Relaxed point defects in SnGe2Se6 (I-42d)

Each is one defect in a periodic cell, named by the atoms that it adds and removes. Nearby atoms may have rearranged, and its site needn't be the most stable one. Unless it was free, the lattice is the bulk crystal's, which may come from another functional.

One interstitial Ge atom (Ge17Se48Sn8, charge +2), relaxed in r2SCAN:
73
Lattice="0 -12.0369 0 12.0369 0 0 -3.0092 3.0092 14.7549" pbc="T T T"
Se 10.275 -10.677 1.229
Se 1.774 -7.389 1.19
Se 1.593 -1.39 1.248
Se 4.391 -10.441 1.29
Se 7.639 -7.609 1.312
Se 10.448 -4.639 1.273
Se 4.538 -4.455 1.362
Se 7.499 -1.561 1.379
Ge 9.224 -6.27 2.426
Ge 2.811 0.247 2.403
Ge 3.004 -5.921 2.55
Ge 9.029 -0.102 2.578
Ge 6.017 -3.007 3.297
Se 1.433 -10.309 3.622
Se 10.6 -7.751 3.645
Se 1.492 -4.394 3.576
Se 10.543 -1.627 3.608
Se 7.62 -10.624 3.736
Se 4.414 -7.431 3.714
Se 7.888 -4.885 3.885
Se 4.148 -1.128 3.874
Ge 9.091 -9.134 4.887
Ge 2.935 -8.915 4.864
Ge 9.213 -3.124 4.88
Ge 2.821 -2.901 4.855
Se 4.494 -4.365 5.707
Se 7.525 -1.66 5.713
Se 4.336 -10.426 6.02
Se 7.687 -7.614 6.033
Se 1.569 -7.475 6.128
Se 10.457 -10.572 6.155
Se 10.476 -4.541 6.241
Se 1.538 -1.496 6.207
Sn 6.003 -3.01 7.32
Sn 0.007 -9.024 7.426
Sn 6.004 -9.017 7.353
Sn 0.013 -3.027 7.558
Se 4.523 -7.376 8.628
Se 7.471 -4.639 8.587
Se 4.517 -1.377 8.564
Se 7.466 1.362 8.619
Se -1.452 -7.393 8.73
Se 1.491 1.393 8.716
Se 1.544 -4.615 8.806
Se -1.495 -1.405 8.788
Ge 6.003 -0.022 9.842
Ge 5.999 -6.014 9.862
Ge -0.003 0.031 9.936
Ge 0.038 -6.031 9.959
Se 7.533 -7.447 10.977
Se 7.502 -1.464 10.993
Se 4.498 1.419 11.001
Se -1.539 1.472 11.042
Se -1.485 -4.578 11.072
Se 4.547 -4.592 11.105
Se 1.497 -1.429 11.089
Se 1.512 -7.464 11.159
Ge 8.986 0.004 12.147
Ge 9.012 -6.015 12.171
Ge 3.028 -0.004 12.213
Ge 3.045 -6.028 12.268
Se -1.58 -7.4 13.427
Se 7.552 -4.647 13.428
Se -1.545 -1.348 13.366
Se 4.556 -1.348 13.439
Se 7.486 1.357 13.373
Se 4.49 -7.476 13.485
Se 1.592 -4.585 13.481
Se 1.507 1.337 13.452
Sn 8.951 -9.044 14.639
Sn -2.963 -3.016 14.64
Sn 2.897 -9.016 14.745
Sn 3.145 -3.008 14.743

One interstitial Ge atom (Ge17Se48Sn8, charge +1, atomic moments summing to 0.7 μB), loosely relaxed in r2SCAN:
73
Lattice="0 -12.0369 0 12.0369 0 0 -3.0092 3.0092 14.7549" pbc="T T T"
Se 1.778 -7.362 1.227
Se 10.421 -4.635 1.222
Se 10.215 -10.717 1.307
Se 4.378 -10.466 1.287
Se 7.626 -7.59 1.302
Se 4.53 -4.449 1.285
Se 7.464 -1.598 1.349
Se 1.597 -1.38 1.256
Ge 9.211 -6.24 2.433
Ge 2.813 0.234 2.441
Ge 3.025 -5.895 2.585
Ge 9.041 -0.139 2.842
Ge 6.043 -2.98 3.051
Se 1.422 -10.316 3.643
Se 1.5 -4.357 3.601
Se 10.743 -1.891 3.612
Se 7.494 -10.345 3.682
Se 10.587 -7.683 3.681
Se 4.44 -7.452 3.699
Se 7.861 -4.852 3.852
Se 4.203 -1.149 3.853
Ge 9.005 -9.032 4.884
Ge 2.945 -8.922 4.854
Ge 9.279 -3.161 4.892
Ge 2.893 -2.913 4.891
Se 7.648 -1.641 5.767
Se 4.447 -4.406 5.864
Se 4.325 -10.42 6.047
Se 10.391 -10.528 6.09
Se 1.554 -7.484 6.094
Se 7.726 -7.512 6.176
Se 1.588 -1.502 6.225
Se 10.432 -4.618 6.327
Sn 6.01 -8.992 7.346
Sn 6.058 -2.994 7.296
Sn -0.025 -9.035 7.376
Sn 0.017 -3.053 7.505
Se 7.484 -4.627 8.623
Se 4.551 -1.389 8.563
Se 7.467 1.372 8.606
Se -1.454 -7.414 8.725
Se 4.515 -7.392 8.659
Se -1.49 -1.419 8.732
Se 1.469 1.391 8.664
Se 1.544 -4.618 8.801
Ge 6.013 -0.019 9.833
Ge 0.041 -6.043 9.941
Ge 6 -6.011 9.865
Ge -0.019 0.024 9.888
Se 7.522 -7.451 10.988
Se 1.496 -1.435 11.019
Se 7.517 -1.446 11.005
Se 4.497 1.421 10.983
Se -1.535 1.464 11.03
Se 1.509 -7.481 11.141
Se -1.485 -4.593 11.054
Se 4.534 -4.61 11.119
Ge 9.022 -6.03 12.173
Ge 2.999 0.002 12.168
Ge 9.001 0.012 12.171
Ge 3.034 -6.054 12.273
Se -1.595 -7.422 13.437
Se 7.564 -4.654 13.42
Se -1.526 -1.362 13.37
Se 4.538 -1.336 13.383
Se 1.463 1.356 13.364
Se 7.504 1.353 13.406
Se 4.461 -7.49 13.521
Se 1.579 -4.588 13.459
Sn -2.961 -3.021 14.646
Sn 8.907 -9.01 14.717
Sn 3.154 -3.011 14.693
Sn 2.866 2.969 14.746

One interstitial Sn atom (Ge16Se48Sn9, charge +4), relaxed in r2SCAN:
73
Lattice="0 -12.0369 0 12.0369 0 0 -3.0092 3.0092 14.7549" pbc="T T T"
Se 4.232 -10.69 1.206
Se 7.757 -7.389 1.217
Se 10.487 -10.466 1.333
Se 4.344 -4.632 1.257
Se 7.641 -1.417 1.255
Se 1.488 -7.598 1.38
Se 10.511 -4.423 1.393
Se 1.484 -1.602 1.404
Ge 3.141 -6.284 2.387
Ge 8.859 0.241 2.361
Ge 8.976 -5.946 2.596
Ge 3.022 -0.083 2.603
Sn -0.019 -3.017 3.32
Se 7.453 -4.416 3.619
Se 4.549 -1.616 3.615
Se 1.584 -10.614 3.727
Se 7.495 -10.402 3.663
Se 4.516 -7.673 3.682
Se 10.427 -7.449 3.706
Se 1.856 -4.838 3.972
Se 10.154 -1.186 3.957
Ge 3.056 -9.14 4.908
Ge 8.957 -8.93 4.883
Ge 3.244 -3.058 4.941
Ge 8.761 -2.961 4.93
Se 10.6 -4.349 5.617
Se 1.411 -1.671 5.644
Se 10.356 -10.432 6.042
Se 4.465 -10.58 6.115
Se 1.687 -7.629 6.095
Se 7.558 -7.488 6.098
Se 4.431 -4.52 6.302
Se 7.575 -1.518 6.307
Sn -0.012 -9.038 7.399
Sn 6.016 -9.03 7.439
Sn -0.005 -3.032 7.4
Sn 6.016 -3.033 7.668
Se 1.454 -4.717 8.575
Se -1.517 -1.412 8.6
Se 1.462 1.298 8.598
Se -1.521 -7.425 8.673
Se 4.549 -7.401 8.735
Se 7.498 1.376 8.715
Se 7.56 -4.654 8.834
Se 4.486 -1.397 8.828
Ge -0.039 -6.054 9.893
Ge -0.003 -0.048 9.861
Ge 6.035 -6.058 9.99
Ge 5.998 0.042 9.96
Se 1.513 -7.477 10.99
Se 1.48 -1.496 11.024
Se -1.524 1.399 10.986
Se -1.478 -4.599 11.111
Se 4.517 -4.595 11.094
Se 7.491 -1.444 11.09
Se 4.466 1.472 11.079
Se 7.52 -7.482 11.19
Ge 2.978 -6.035 12.191
Ge 2.971 -0.022 12.168
Ge 9.042 -0.025 12.189
Ge 9.05 -6.028 12.274
Se 4.444 -7.41 13.439
Se 4.462 -1.399 13.386
Se -1.459 -1.341 13.445
Se 1.477 1.32 13.419
Se -1.525 -7.475 13.486
Se 1.501 -4.691 13.458
Se 7.572 -4.586 13.48
Se 7.513 1.293 13.452
Sn 2.949 2.977 14.642
Sn 8.902 -9.035 14.685
Sn -2.894 -3.001 14.696
Sn 3.001 -3.031 14.652

One interstitial Sn atom (Ge16Se48Sn9, charge +2), loosely relaxed in r2SCAN:
73
Lattice="0 -12.0369 0 12.0369 0 0 -3.0092 3.0092 14.7549" pbc="T T T"
Sn 12.019 -11.943 0.033
Sn 6.031 -6.129 0.072
Sn 9.033 -3.015 0.78
Se 10.3 -10.453 1.234
Se 4.181 -10.443 1.272
Se 1.845 -7.625 1.313
Se 7.772 -7.595 1.262
Se 1.519 -1.433 1.349
Se 4.495 -4.594 1.375
Se 10.932 -4.951 1.686
Se 7.129 -1.069 1.65
Ge 9.14 -6.247 2.615
Ge 3.096 -6.067 2.603
Ge 2.924 0.045 2.564
Ge 8.923 0.236 2.579
Se 7.704 -4.501 3.45
Se 10.348 -1.499 3.441
Se 1.633 -4.563 3.731
Se 4.373 -1.463 3.696
Se 1.536 -10.493 3.773
Se 7.547 -10.389 3.842
Se 4.489 -7.57 3.801
Se 10.528 -7.662 3.867
Ge 9.023 -2.99 4.819
Ge 2.993 -2.987 4.889
Ge 3.014 -9.046 4.954
Ge 9.041 -9.043 5.084
Se 10.415 -4.461 5.989
Se 4.444 -4.445 6.05
Se 1.546 -1.519 6.045
Se 7.623 -1.508 5.975
Se 10.407 -10.58 6.227
Se 4.401 -10.537 6.15
Se 1.613 -7.571 6.153
Se 7.65 -7.526 6.227
Sn -0.024 -3.004 7.383
Sn 6.041 -2.976 7.372
Sn 0.035 -9.081 7.468
Sn 5.981 -9.019 7.459
Se -1.479 -7.445 8.714
Se 4.509 -7.358 8.703
Se 1.469 -4.627 8.651
Se 7.53 -4.576 8.674
Se -1.504 -1.436 8.736
Se 4.549 -1.385 8.694
Se 1.5 1.338 8.777
Se 7.491 1.41 8.759
Ge -0.008 -6.011 9.87
Ge 6.014 -5.956 9.854
Ge 0 -0.061 9.937
Ge 6.023 -0.015 9.925
Se 1.503 -7.428 11.043
Se 7.48 -7.416 11.032
Se -1.494 -4.568 11.046
Se 4.53 -4.515 11.038
Se 1.516 -1.49 11.111
Se 7.498 -1.468 11.127
Se -1.505 1.386 11.101
Se 4.52 1.41 11.128
Ge 3.033 -5.981 12.137
Ge 9.018 -6.015 12.15
Ge 9.047 -0.064 12.242
Ge 2.97 0.008 12.236
Se -1.565 -7.406 13.393
Se 4.446 -7.438 13.37
Se 1.565 -4.65 13.428
Se 7.6 -4.593 13.408
Se 4.465 -1.496 13.41
Se 7.563 1.48 13.374
Se -1.471 -1.331 13.529
Se 1.464 1.309 13.505
Sn 2.753 -8.835 14.626
Sn -2.742 -3.211 14.675

One interstitial Sn atom (Ge16Se48Sn9, charge +3, atomic moments summing to 0.7 μB), loosely relaxed in r2SCAN:
73
Lattice="0 -12.0369 0 12.0369 0 0 -3.0092 3.0092 14.7549" pbc="T T T"
Sn 12.016 -11.938 0.058
Sn 6.04 -6.135 0.099
Sn 9.021 -3.018 0.802
Se 10.289 -10.44 1.219
Se 4.225 -10.458 1.297
Se 1.804 -7.611 1.343
Se 7.785 -7.612 1.257
Se 1.526 -1.434 1.348
Se 4.499 -4.598 1.39
Se 10.868 -4.894 1.624
Se 7.194 -1.113 1.583
Ge 9.113 -6.245 2.621
Ge 3.095 -6.066 2.618
Ge 2.928 0.041 2.571
Ge 8.953 0.234 2.579
Se 7.694 -4.45 3.379
Se 10.362 -1.553 3.358
Se 1.617 -4.566 3.719
Se 4.381 -1.469 3.684
Se 1.536 -10.497 3.768
Se 7.55 -10.416 3.834
Se 4.486 -7.572 3.805
Se 10.534 -7.63 3.865
Ge 9.026 -2.987 4.81
Ge 2.991 -2.993 4.879
Ge 3.009 -9.048 4.961
Ge 9.048 -9.046 5.074
Se 4.437 -4.452 6.04
Se 10.413 -4.456 5.982
Se 1.542 -1.522 6.027
Se 7.622 -1.504 5.951
Se 10.41 -10.581 6.218
Se 4.396 -10.538 6.159
Se 1.609 -7.57 6.156
Se 7.648 -7.533 6.2
Sn -0.018 -3.001 7.387
Sn 6.038 -2.98 7.358
Sn 0.03 -9.078 7.476
Sn 5.98 -9.019 7.46
Se 1.465 -4.644 8.638
Se -1.492 -7.451 8.72
Se 4.508 -7.354 8.698
Se 7.528 -4.578 8.664
Se 4.557 -1.375 8.674
Se -1.487 -1.439 8.767
Se 1.487 1.351 8.81
Se 7.5 1.421 8.763
Ge -0.017 -6.014 9.867
Ge 6.014 -5.955 9.852
Ge 6.027 -0.01 9.911
Ge 0.002 -0.054 9.976
Se 7.472 -7.423 11.035
Se 4.531 -4.505 11.035
Se 1.503 -7.414 11.053
Se -1.502 -4.573 11.053
Se 1.542 -1.483 11.149
Se 7.481 -1.485 11.12
Se -1.534 1.389 11.136
Se 4.543 1.43 11.126
Ge 3.035 -5.968 12.139
Ge 9.016 -6.025 12.149
Ge 9.017 -0.087 12.246
Ge 3.004 0.034 12.244
Se -1.572 -7.445 13.376
Se 4.453 -7.428 13.368
Se 1.571 -4.621 13.429
Se 7.603 -4.606 13.421
Se 4.528 -1.448 13.499
Se -1.471 -1.306 13.535
Se 1.466 1.281 13.522
Se 7.5 1.414 13.483
Sn 2.736 -8.828 14.576
Sn -2.724 -3.208 14.641

One interstitial Sn atom (Ge16Se48Sn9, charge +1, atomic moments summing to 0.7 μB), relaxed in r2SCAN:
73
Lattice="0 -12.0369 0 12.0369 0 0 -3.0092 3.0092 14.7549" pbc="T T T"
Sn -0.031 -11.915 0.198
Sn 6.042 -6.141 0.221
Sn 9.033 -3.012 0.703
Se 10.101 -10.305 1.189
Se 7.945 -7.722 1.21
Se 4.182 -10.44 1.278
Se 1.844 -7.623 1.325
Se 4.34 -4.51 1.337
Se 1.686 -1.518 1.308
Se 7.114 -1.064 1.622
Se 10.952 -4.949 1.679
Ge 9.185 -6.301 2.593
Ge 3.051 -6.013 2.603
Ge 2.978 -0.01 2.562
Ge 8.866 0.301 2.556
Se 10.319 -1.471 3.349
Se 7.711 -4.547 3.381
Se 1.566 -10.538 3.761
Se 4.472 -7.521 3.788
Se 1.591 -4.563 3.807
Se 4.437 -1.451 3.776
Se 7.504 -10.44 3.963
Se 10.545 -7.622 3.979
Ge 9.021 -3 4.729
Ge 3.017 -9.04 4.925
Ge 3.013 -2.992 4.894
Ge 9.031 -9.045 5.11
Se 10.434 -4.442 5.924
Se 7.624 -1.537 5.921
Se 1.617 -7.58 6.144
Se 4.436 -4.46 6.081
Se 1.58 -1.515 6.063
Se 4.394 -10.516 6.153
Se 10.397 -10.586 6.257
Se 7.655 -7.52 6.262
Sn -0.031 -2.992 7.355
Sn 6.063 -2.994 7.359
Sn 0.037 -9.088 7.466
Sn 5.976 -9.011 7.474
Se 1.45 -4.646 8.601
Se 4.57 -1.375 8.649
Se -1.48 -7.454 8.707
Se 4.513 -7.35 8.724
Se 7.536 -4.584 8.69
Se -1.508 -1.446 8.735
Se 1.495 1.336 8.785
Se 7.493 1.42 8.764
Ge -0.012 -6.011 9.857
Ge 6.022 -5.957 9.889
Ge -0.013 -0.061 9.944
Ge 6.026 -0.018 9.92
Se 1.517 -7.406 11.018
Se 7.486 -7.434 11.045
Se -1.508 -4.581 11.022
Se 4.537 -4.499 11.049
Se 1.515 -1.476 11.113
Se 7.488 -1.487 11.103
Se -1.532 1.371 11.101
Se 4.526 1.416 11.102
Ge 9.059 -6.058 12.171
Ge 3.003 -5.938 12.157
Ge 2.987 0.015 12.242
Ge 9.011 -0.073 12.255
Se 4.425 -7.431 13.334
Se -1.555 -7.443 13.415
Se 7.631 -4.607 13.388
Se 4.436 -1.495 13.427
Se 7.581 1.479 13.406
Se 1.563 -4.623 13.462
Se -1.472 -1.341 13.503
Se 1.456 1.33 13.471
Sn 2.738 -8.816 14.607
Sn -2.732 -3.218 14.671

Se in place of one Ge atom (Ge15Se49Sn8, charge +2), loosely relaxed in r2SCAN:
72
Lattice="0 -12.0369 0 12.0369 0 0 -3.0092 3.0092 14.7549" pbc="T T T"
Sn 6.014 -12.02 0.038
Sn 12.031 -6.042 0.021
Sn 0.007 -0.04 0.057
Se 10.387 -10.609 1.345
Se 4.421 -10.517 1.346
Se 7.546 -7.505 1.276
Se 10.38 -4.574 1.296
Se 4.468 -4.468 1.288
Se 7.604 -1.526 1.309
Se 1.653 -7.446 1.355
Se 1.66 -1.477 1.38
Ge 8.957 -6.054 2.464
Ge 3.076 -5.936 2.478
Ge 9.002 -0.07 2.532
Ge 3.022 0.058 2.552
Se 1.491 -10.49 3.647
Se 10.351 -7.611 3.612
Se 4.475 -7.512 3.647
Se 7.555 -4.498 3.653
Se 1.684 -4.412 3.664
Se 10.521 -1.544 3.656
Se 7.576 -10.677 3.816
Se 4.449 -1.348 3.856
Ge 2.791 -8.797 4.676
Ge 9.233 -3.225 4.71
Ge 8.984 -9.082 4.885
Ge 3.059 -2.951 4.933
Se 1.462 -7.225 5.763
Se 10.562 -4.8 5.798
Se 7.493 -7.612 6.022
Se 10.506 -10.441 6.097
Se 4.542 -4.437 6.055
Se 1.525 -1.596 6.133
Se 3.856 -10.303 6.384
Se 8.17 -1.741 6.418
Sn 0.204 -8.891 7.183
Sn -0.207 -3.142 7.224
Sn 5.955 -8.962 7.537
Sn 6.085 -3.081 7.56
Se 9.911 -1.562 8.105
Se 2.163 1.598 8.061
Se -1.332 -7.587 8.744
Se 4.574 -1.388 8.703
Se 7.46 1.377 8.677
Se 4.498 -7.32 8.781
Se 7.563 -4.706 8.804
Se 1.335 -4.48 8.755
Se -0.021 0.012 9.842
Ge -0.001 -6.037 9.944
Ge 6.03 -6.024 10.031
Ge 6.015 0.008 9.976
Se 1.519 -7.454 11.084
Se 7.518 -7.507 11.137
Se -1.532 -4.637 11.094
Se 4.518 -4.563 11.132
Se 7.518 -1.462 11.078
Se 1.459 -1.326 11.097
Se -1.465 1.358 11.128
Se 4.532 1.498 11.078
Ge 3.013 0.086 12.25
Ge 9.033 -6.071 12.295
Ge 3.001 -6.015 12.27
Ge 9.018 -0.058 12.281
Se 1.49 -4.595 13.401
Se 4.476 -1.366 13.403
Se 1.518 1.449 13.449
Se -1.521 -7.475 13.479
Se 4.48 -7.388 13.496
Se 7.553 -4.685 13.508
Se -1.528 -1.436 13.464
Se 7.56 1.351 13.492
Sn 2.983 -2.983 14.691

Se in place of one Ge atom (Ge15Se49Sn8, charge +1, atomic moments summing to 0.7 μB), relaxed in r2SCAN:
72
Lattice="0 -12.0369 0 12.0369 0 0 -3.0092 3.0092 14.7549" pbc="T T T"
Sn 0.01 -6.012 0.005
Sn 6.005 -0.006 0.005
Sn -0.008 -0.003 0.06
Se 4.393 -10.552 1.304
Se 1.635 -7.482 1.309
Se 7.614 -7.502 1.302
Se 4.437 -4.529 1.306
Se 10.425 -4.546 1.321
Se 7.611 -1.501 1.308
Se 10.385 -10.58 1.354
Se 1.628 -1.469 1.359
Ge 3.05 -6.014 2.505
Ge 9.002 -6.02 2.503
Ge 8.999 -0.043 2.546
Ge 3.019 0.027 2.555
Se 7.549 -10.598 3.72
Se 1.541 -10.511 3.684
Se 10.394 -7.552 3.675
Se 4.457 -7.546 3.691
Se 1.652 -4.49 3.68
Se 7.58 -4.497 3.676
Se 10.494 -1.523 3.68
Se 4.48 -1.435 3.743
Ge 8.954 -9.041 4.846
Ge 2.898 -8.928 4.832
Ge 9.125 -3.105 4.818
Ge 3.072 -2.992 4.865
Se 1.474 -7.402 5.916
Se 10.543 -4.623 5.92
Se 10.417 -10.458 6.048
Se 7.493 -7.588 6.007
Se 4.526 -4.442 6.034
Se 1.61 -1.572 6.065
Se 7.992 -1.629 6.333
Se 4.02 -10.412 6.352
Sn 0.043 -8.979 7.292
Sn -0.057 -3.053 7.303
Sn 5.924 -9.017 7.424
Sn 6.109 -3.023 7.443
Se -1.663 -1.325 8.363
Se 1.643 1.328 8.362
Se -1.449 -7.496 8.736
Se 1.424 -4.541 8.749
Se 4.583 -1.393 8.667
Se 7.464 1.408 8.655
Se 4.52 -7.382 8.764
Se 7.527 -4.658 8.768
Se -0.01 0.006 9.816
Ge -0.009 -6.025 9.909
Ge 6.03 0.009 9.908
Ge 6.028 -6.026 9.972
Se 1.62 -1.455 11.026
Se 4.52 1.449 11.047
Se -1.611 1.473 11.043
Se 7.517 -7.484 11.122
Se 1.502 -7.444 11.066
Se -1.516 -4.612 11.082
Se 4.52 -4.573 11.105
Se 7.529 -1.43 11.061
Ge 3.009 -6.021 12.243
Ge 3.053 0.016 12.244
Ge 9.021 -6.036 12.267
Ge 8.991 0.001 12.266
Se 1.525 -4.601 13.419
Se -1.528 -1.37 13.444
Se 4.516 -1.407 13.428
Se 1.531 1.364 13.442
Se -1.542 -7.438 13.474
Se 4.476 -7.414 13.462
Se 7.557 -4.63 13.475
Se 7.533 1.399 13.487
Sn 3.014 -3.009 14.738

Se in place of one Sn atom (Ge16Se49Sn7, charge +2), relaxed in r2SCAN:
72
Lattice="0 -12.0369 0 12.0369 0 0 -3.0092 3.0092 14.7549" pbc="T T T"
Se 1.637 -1.305 1.078
Se 4.474 -10.508 1.317
Se 1.62 -7.48 1.291
Se 7.677 -7.441 1.262
Se 4.411 -4.52 1.301
Se 10.439 -4.519 1.27
Se 7.415 -1.712 1.318
Se 9.681 -10.43 1.72
Ge 2.997 -5.988 2.498
Ge 9.048 -5.976 2.506
Ge 2.998 0.12 2.489
Ge 8.891 -0.429 2.561
Se 7.866 -10.25 3.296
Se 4.314 -1.555 3.525
Se 1.525 -4.496 3.639
Se 1.541 -10.494 3.683
Se 4.436 -7.485 3.661
Se 10.525 -7.438 3.696
Se 7.59 -4.522 3.693
Se 10.465 -1.583 3.807
Ge 3.034 -9.009 4.828
Ge 2.929 -3.004 4.84
Ge 9.123 -8.856 4.962
Ge 9.013 -3.116 4.966
Se 4.508 -10.504 5.937
Se 4.381 -4.439 6.033
Se 10.401 -10.468 6.09
Se 1.651 -7.559 6.074
Se 7.594 -7.483 6.079
Se 7.645 -1.555 6.089
Se 1.539 -1.531 6.053
Se 10.416 -4.569 6.165
Sn 0.047 -9.033 7.399
Sn 6.016 -9.029 7.383
Sn -0.004 -3.041 7.422
Sn 5.975 -2.982 7.403
Se 1.522 1.351 8.645
Se -1.454 -7.441 8.71
Se 4.531 -7.41 8.669
Se 1.503 -4.635 8.721
Se 7.471 -4.595 8.697
Se -1.479 -1.411 8.711
Se 7.513 1.395 8.676
Se 4.534 -1.368 8.75
Ge 0.029 -6.045 9.908
Ge 6.008 -6.02 9.889
Ge 0.039 -0.021 9.869
Ge 6.018 0.052 9.919
Se 7.537 -7.478 11.009
Se -1.45 1.459 11.011
Se 1.49 -7.486 11.108
Se 4.51 -4.612 11.083
Se 1.531 -1.434 11.059
Se 4.527 1.485 11.096
Se -1.445 -4.637 11.159
Se 7.479 -1.331 11.221
Ge 9.022 -6.066 12.202
Ge 3.013 -6.043 12.247
Ge 3.023 0.014 12.216
Ge 9.152 0.02 12.212
Se -1.488 -7.634 13.267
Se -1.491 -1.437 13.422
Se 4.488 -1.391 13.427
Se 1.507 1.374 13.428
Se 4.5 -7.445 13.452
Se 1.536 -4.66 13.467
Se 7.775 1.531 13.521
Se 7.575 -4.786 13.55
Se -2.916 -8.909 14.689
Sn 2.99 -2.992 14.728
Sn 9.023 -3.024 14.732
Sn 2.982 2.989 14.72

Se in place of one Sn atom (Ge16Se49Sn7, charge +1, atomic moments summing to 0.6 μB), relaxed in r2SCAN:
72
Lattice="0 -12.0369 0 12.0369 0 0 -3.0092 3.0092 14.7549" pbc="T T T"
Sn 5.997 -0.045 0.013
Se 12.017 -0.026 0.007
Se 10.402 -10.67 1.13
Se 4.298 -10.717 1.319
Se 7.641 -7.468 1.276
Se 1.604 -7.412 1.282
Se 4.456 -4.491 1.27
Se 10.417 -4.493 1.298
Se 7.633 -1.549 1.277
Se 1.657 -1.808 1.689
Ge 3.043 -5.952 2.458
Ge 9.028 -5.996 2.492
Ge 9.029 -0.104 2.495
Ge 3.041 -0.178 2.665
Se 7.644 -10.516 3.534
Se 4.421 -7.485 3.632
Se 10.477 -7.549 3.582
Se 1.663 -4.328 3.605
Se 1.589 -10.594 3.685
Se 7.601 -4.52 3.7
Se 10.484 -1.526 3.698
Se 4.583 -1.473 3.928
Ge 2.984 -9.005 4.789
Ge 9.046 -9.024 4.781
Ge 9.041 -3.033 4.872
Ge 3.103 -2.971 4.991
Se 4.401 -10.453 6.009
Se 10.423 -10.49 6.011
Se 1.58 -7.51 5.973
Se 7.645 -7.542 5.978
Se 10.462 -4.503 6.052
Se 7.685 -1.559 6.122
Se 4.413 -4.521 6.178
Se 1.632 -1.533 6.151
Sn -0.012 -8.987 7.314
Sn 6.029 -8.994 7.315
Sn -0.016 -3.015 7.42
Sn 6.041 -3.001 7.437
Se 1.479 1.434 8.613
Se 7.506 1.424 8.631
Se -1.511 -7.422 8.666
Se 4.528 -7.43 8.655
Se 1.44 -4.64 8.745
Se -1.489 -1.372 8.704
Se 4.566 -1.375 8.735
Se 7.488 -4.629 8.754
Ge -0.035 -6.068 9.913
Ge 5.961 -6.029 9.895
Ge 0.019 0.046 9.852
Ge 6.028 0.079 9.886
Se 1.518 -1.393 11.004
Se -1.456 1.517 11.032
Se 1.441 -7.502 11.11
Se 7.458 -7.467 11.064
Se 4.452 -4.62 11.073
Se 7.521 -1.305 11.146
Se 4.525 1.489 11.076
Se -1.501 -4.644 11.162
Ge 2.964 -6.059 12.249
Ge 8.905 -6.004 12.221
Ge 3.018 0.015 12.201
Ge 9.113 0.091 12.213
Se 4.488 -1.407 13.384
Se -1.515 -1.333 13.445
Se 1.529 1.366 13.434
Se 7.605 1.557 13.416
Se -1.709 -7.451 13.49
Se 4.45 -7.444 13.459
Se 1.505 -4.654 13.47
Se 7.491 -4.586 13.46
Sn 3.008 -3.006 14.709
Sn 9.004 -2.95 14.717

Ge in place of one Se atom (Ge17Se47Sn8, charge -2), relaxed in r2SCAN:
72
Lattice="0 -12.0369 0 12.0369 0 0 -3.0092 3.0092 14.7549" pbc="T T T"
Sn 0.153 -6.004 0.375
Se 10.099 -4.465 1.079
Se 4.515 -10.569 1.247
Se 10.399 -10.537 1.187
Se 1.687 -1.426 1.209
Se 4.099 -4.9 1.27
Se 7.683 -1.491 1.254
Se 7.546 -7.524 1.361
Se 1.769 -8.278 1.914
Ge 8.93 -5.915 2.449
Ge 9.052 0.024 2.447
Ge 2.957 0.149 2.539
Ge 3.086 -6.459 2.776
Se 4.398 -1.575 3.532
Ge 1.421 -10.093 3.568
Se 10.417 -7.424 3.614
Se 7.643 -10.515 3.667
Se 1.62 -4.735 3.715
Se 10.441 -1.492 3.652
Se 7.485 -4.521 3.767
Se 4.712 -7.431 4.165
Ge 3.007 -3.061 4.732
Ge 9.082 -8.994 4.816
Ge 8.958 -2.967 4.798
Ge 3.14 -9.034 4.999
Se 1.585 -1.535 5.888
Se 10.487 -10.447 6.043
Se 10.367 -4.444 6.003
Se 7.612 -1.462 6.036
Se 7.727 -7.575 6.136
Se 4.351 -4.435 6.126
Se 4.496 -10.556 6.223
Se 1.822 -7.511 6.347
Sn -0.032 -2.954 7.272
Sn 0.039 -8.954 7.393
Sn 6.013 -2.953 7.351
Sn 6.108 -9.054 7.458
Se 1.43 -4.547 8.626
Se -1.52 -1.378 8.61
Se 1.442 1.357 8.65
Se -1.489 -7.363 8.679
Se 4.633 -7.39 8.71
Se 7.516 -4.549 8.661
Se 4.526 -1.393 8.696
Se 7.537 1.366 8.798
Ge 6.084 -5.963 9.908
Ge -0.033 -5.939 9.878
Ge -0.057 0.001 9.864
Ge 5.997 -0.023 9.939
Se 1.515 -7.426 10.93
Se -1.548 1.477 10.944
Se 7.615 -7.371 11.023
Se 4.511 -4.56 11.026
Se 1.43 -1.47 11.008
Se -1.491 -4.508 11.073
Se 7.484 -1.438 11.095
Se 4.457 1.392 11.087
Ge 3.038 -6.059 12.153
Ge 2.924 -0.059 12.202
Ge 9.032 0.022 12.195
Ge 9.012 -5.9 12.296
Se 4.525 -7.469 13.318
Se 7.539 1.486 13.324
Se -1.526 -7.388 13.384
Se 1.533 -4.706 13.357
Se 4.384 -1.439 13.444
Se -1.622 -1.348 13.4
Se 1.509 1.368 13.436
Se 7.616 -4.503 13.484
Sn -2.978 -9.032 14.688
Sn 3.043 2.988 14.693
Sn 2.932 -3.099 14.751
